Relaxed structures: P-4m2 CdZnTe2(112) [zincblende (110)] on Pnnm FeSe2(101)

2 cells of CdZnTe2(112) on 3 of FeSe2(101), with [1-10] along [10-1]; the film is strained by −3.6% and −4.9% in the plane and +4.2% along its normal. The learned potential PET-MAD placed the film on the substrate, for up to three pairs of terminations. DFT then relaxed up to 6 Å on each side of the interface, with the rest of the substrate held and the rest of the film rigid, and the same atoms of each slab alone.

The interface (20 Cd, 48 Fe, 96 Se, 40 Te and 20 Zn atoms), relaxed in r2SCAN+rVV10:
224
Lattice="0 5.9593 0 -17.2348 0 0 0 0 60.48" pbc="T T F"
Se -15.129 2.134 7.747
Se -9.384 2.134 7.747
Se -3.639 2.134 7.747
Se -16.48 5.115 7.745
Se -10.735 5.115 7.745
Se -4.99 5.115 7.745
Fe -14.444 0.012 8.471
Fe -8.699 0.012 8.471
Fe -2.954 0.012 8.471
Fe -17.157 2.991 8.469
Fe -11.412 2.991 8.469
Fe -5.667 2.991 8.469
Se -12.255 0.79 8.845
Se -6.51 0.79 8.845
Se -0.765 0.79 8.845
Se -13.603 3.77 8.843
Se -7.859 3.77 8.843
Se -2.114 3.77 8.843
Se -15.124 0.094 10.595
Se -9.379 0.094 10.595
Se -3.634 0.094 10.595
Se -16.477 3.074 10.594
Se -10.732 3.074 10.594
Se -4.987 3.074 10.594
Fe -11.488 0.926 11.156
Fe -5.743 0.926 11.156
Fe 0.002 0.926 11.156
Fe -14.365 3.907 11.155
Fe -8.62 3.907 11.155
Fe -2.875 3.907 11.155
Se -13.606 1.742 11.769
Se -7.861 1.742 11.769
Se -2.116 1.742 11.769
Se -12.249 4.72 11.77
Se -6.504 4.72 11.77
Se -0.759 4.72 11.77
Se -16.485 0.949 13.404
Se -10.74 0.949 13.404
Se -4.995 0.949 13.404
Se -15.113 3.929 13.404
Se -9.368 3.929 13.404
Se -3.623 3.929 13.404
Fe -14.362 1.764 14.014
Fe -8.617 1.764 14.014
Fe -2.873 1.764 14.014
Fe -11.49 4.744 14.014
Fe -5.745 4.744 14.014
Fe 0 4.744 14.014
Se -12.24 2.579 14.624
Se -6.495 2.579 14.624
Se -0.75 2.579 14.624
Se -13.612 5.559 14.624
Se -7.867 5.559 14.624
Se -2.122 5.559 14.624
Se -15.113 1.788 16.263
Se -9.368 1.788 16.263
Se -3.623 1.788 16.263
Se -16.485 4.768 16.263
Se -10.74 4.768 16.263
Se -4.995 4.768 16.263
Fe -11.49 2.603 16.873
Fe -5.745 2.603 16.873
Fe 0 2.603 16.873
Fe -14.362 5.583 16.873
Fe -8.617 5.583 16.873
Fe -2.873 5.583 16.873
Se -12.24 0.439 17.483
Se -6.495 0.439 17.483
Se -0.75 0.439 17.483
Se -13.612 3.418 17.483
Se -7.867 3.418 17.483
Se -2.122 3.418 17.483
Se -16.485 2.627 19.122
Se -10.74 2.627 19.122
Se -4.995 2.627 19.122
Se -15.113 5.607 19.122
Se -9.368 5.607 19.122
Se -3.623 5.607 19.122
Fe -11.49 0.463 19.732
Fe -5.745 0.463 19.732
Fe 0 0.463 19.732
Fe -14.362 3.442 19.732
Fe -8.617 3.442 19.732
Fe -2.873 3.442 19.732
Se -13.612 1.278 20.342
Se -7.867 1.278 20.342
Se -2.122 1.278 20.342
Se -12.24 4.257 20.342
Se -6.495 4.257 20.342
Se -0.75 4.257 20.342
Se -16.485 0.487 21.981
Se -10.74 0.487 21.981
Se -4.995 0.487 21.981
Se -15.113 3.466 21.981
Se -9.368 3.466 21.981
Se -3.623 3.466 21.981
Fe -14.362 1.302 22.591
Fe -8.617 1.302 22.591
Fe -2.873 1.302 22.591
Fe -11.49 4.281 22.591
Fe -5.745 4.281 22.591
Fe 0 4.281 22.591
Se -12.24 2.117 23.201
Se -6.495 2.117 23.201
Se -0.75 2.117 23.201
Se -13.612 5.096 23.201
Se -7.867 5.096 23.201
Se -2.122 5.096 23.201
Se -15.114 1.325 24.834
Se -9.366 1.33 24.831
Se -3.625 1.33 24.839
Se -16.474 4.307 24.837
Se -10.725 4.314 24.831
Se -4.986 4.318 24.841
Fe -11.484 2.15 25.432
Fe 0.002 2.14 25.449
Fe -5.738 2.151 25.44
Fe -14.355 5.113 25.433
Fe -8.605 5.122 25.437
Fe -2.867 5.119 25.446
Se -12.234 0.002 26.031
Se -0.757 0.002 26.035
Se -13.586 2.995 25.999
Se -7.84 2.998 25.999
Se -2.101 2.997 26.021
Se -6.486 0.008 26.058
Se -16.44 2.229 27.734
Se -10.715 2.245 27.715
Se -4.982 2.266 27.728
Se -9.382 5.211 27.728
Se -15.117 5.208 27.756
Se -3.649 5.226 27.771
Fe -14.274 3.021 28.112
Fe -8.549 3.043 28.103
Fe -2.801 3.041 28.142
Fe -11.517 0.047 28.186
Fe -0.047 0.058 28.186
Fe -5.806 0.082 28.253
Se -13.538 0.941 28.701
Se -7.885 0.957 28.752
Se -2.123 0.968 28.753
Se -12.262 3.886 28.898
Se -6.563 3.918 28.894
Se -0.762 3.905 28.923
Te -5.628 0.919 31.169
Te -10.565 0.82 31.285
Te -14.872 1.236 31.545
Cd -17.178 2.877 31.482
Cd -8.113 2.131 31.633
Te -1.56 0.608 31.879
Zn -12.571 2.329 31.89
Zn -3.607 2.038 32.275
Cd -6.027 5.547 33.634
Te -12.488 4.13 33.748
Zn -10.336 5.592 33.66
Te -8.272 3.921 33.812
Te -3.72 4.016 33.892
Cd -14.784 5.789 33.891
Te -16.809 3.917 34.085
Zn -1.548 5.53 34.239
Te -10.254 0.974 35.997
Te -6.154 0.884 36.195
Zn -8.177 2.559 36.15
Cd -12.418 2.714 36.151
Te -1.669 1.128 36.257
Zn -16.705 2.499 36.271
Cd -4.019 2.606 36.254
Te -14.612 1.012 36.387
Te -16.739 3.977 38.424
Te -8.122 3.977 38.424
Zn -14.656 5.523 38.539
Zn -6.038 5.523 38.539
Cd -10.352 5.604 38.536
Cd -1.735 5.604 38.536
Te -12.575 3.971 38.653
Te -3.958 3.971 38.653
Te -14.624 0.997 40.752
Te -6.006 0.997 40.752
Zn -12.54 2.543 40.867
Zn -3.923 2.543 40.867
Cd -16.855 2.625 40.864
Cd -8.237 2.625 40.864
Te -10.46 0.992 40.981
Te -1.843 0.992 40.981
Te -12.509 3.977 43.081
Te -3.891 3.977 43.081
Zn -10.425 5.523 43.195
Zn -1.808 5.523 43.195
Cd -14.74 5.604 43.192
Cd -6.122 5.604 43.192
Te -16.962 3.971 43.31
Te -8.345 3.971 43.31
Te -10.393 0.997 45.409
Te -1.776 0.997 45.409
Zn -16.927 2.543 45.524
Zn -8.31 2.543 45.524
Cd -12.624 2.625 45.52
Cd -4.007 2.625 45.52
Te -14.847 0.992 45.638
Te -6.23 0.992 45.638
Te -16.896 3.977 47.737
Te -8.278 3.977 47.737
Cd -10.509 5.604 47.848
Cd -1.892 5.604 47.848
Zn -14.812 5.523 47.852
Zn -6.195 5.523 47.852
Te -12.729 3.967 47.994
Te -4.112 3.967 47.994
Te -14.803 1.072 49.991
Te -6.186 1.072 49.991
Te -10.603 1.025 50.246
Te -1.986 1.025 50.246
Zn -12.697 2.591 50.273
Zn -4.08 2.591 50.273
Cd -17.021 2.746 50.3
Cd -8.404 2.746 50.3
Cd -14.845 5.134 51.951
Zn -10.596 5.063 51.953
Cd -6.228 5.134 51.951
Zn -1.978 5.063 51.953
Te -12.631 3.685 52.654
Te -4.014 3.685 52.654
Te -17.12 3.913 52.853
Te -8.503 3.913 52.853

The strained slab of P-4m2 CdZnTe2(112) [zincblende (110)] alone (20 Cd, 40 Te and 20 Zn atoms), relaxed in r2SCAN+rVV10:
80
Lattice="0 5.9593 0 -17.2348 0 0 0 0 35.84" pbc="T T F"
Te -14.412 0.94 7.086
Te -5.795 0.938 7.086
Te -10.287 0.674 7.324
Te -1.669 0.674 7.325
Cd -16.693 2.129 8.029
Zn -12.32 2.061 8.026
Cd -8.075 2.128 8.03
Zn -3.703 2.06 8.027
Cd -14.519 5.663 9.6
Cd -5.901 5.663 9.6
Te -12.309 3.972 9.743
Te -3.691 3.973 9.745
Zn -10.217 5.543 9.705
Zn -1.599 5.544 9.706
Te -16.738 4.016 10
Te -8.119 4.016 10.001
Te -10.188 0.99 11.972
Te -1.57 0.991 11.973
Te -14.631 0.941 12.173
Te -6.013 0.941 12.173
Zn -16.7 2.514 12.165
Zn -8.082 2.513 12.166
Cd -12.427 2.607 12.162
Cd -3.81 2.607 12.162
Te -16.681 3.988 14.325
Te -8.064 3.988 14.325
Zn -14.598 5.534 14.44
Zn -5.981 5.534 14.44
Cd -10.295 5.615 14.436
Cd -1.677 5.615 14.436
Te -12.518 3.983 14.554
Te -3.9 3.983 14.554
Te -14.566 1.008 16.653
Te -5.949 1.008 16.653
Cd -16.797 2.636 16.765
Zn -12.483 2.555 16.768
Cd -8.18 2.636 16.765
Zn -3.865 2.555 16.768
Te -10.402 1.003 16.882
Te -1.785 1.003 16.882
Te -12.451 3.988 18.981
Te -3.833 3.988 18.981
Zn -10.367 5.534 19.096
Zn -1.75 5.534 19.096
Cd -14.682 5.615 19.093
Cd -6.064 5.615 19.093
Te -16.905 3.983 19.21
Te -8.287 3.983 19.21
Te -10.336 1.008 21.309
Te -1.718 1.008 21.309
Zn -16.87 2.555 21.424
Cd -12.567 2.636 21.421
Zn -8.252 2.555 21.424
Cd -3.949 2.636 21.421
Te -14.789 1.003 21.539
Te -6.172 1.003 21.539
Te -16.838 3.988 23.638
Te -8.221 3.988 23.638
Cd -10.451 5.615 23.749
Cd -1.834 5.615 23.749
Zn -14.755 5.534 23.752
Zn -6.137 5.534 23.752
Te -12.671 3.978 23.895
Te -4.054 3.978 23.895
Te -14.745 1.083 25.892
Te -6.128 1.083 25.892
Te -10.545 1.036 26.146
Te -1.928 1.036 26.146
Zn -12.64 2.602 26.174
Zn -4.022 2.602 26.174
Cd -16.964 2.757 26.2
Cd -8.346 2.757 26.2
Cd -14.788 5.145 27.852
Zn -10.538 5.074 27.853
Cd -6.17 5.145 27.852
Zn -1.921 5.074 27.853
Te -12.574 3.697 28.555
Te -3.956 3.697 28.555
Te -17.062 3.925 28.754
Te -8.445 3.925 28.754
